Relaxed crystal structures

PdAs2O6 (P-31m), relaxed in PBEsol:
{"group": "P-31m", "cell": {"a": 4.861, "c": 4.626}, "sites": [["Pd", "1a", 0, 0, 0], ["As", "2d", "1/3", "2/3", 0.5], ["O", "6k", 0.3695, 0, 0.2795]]}
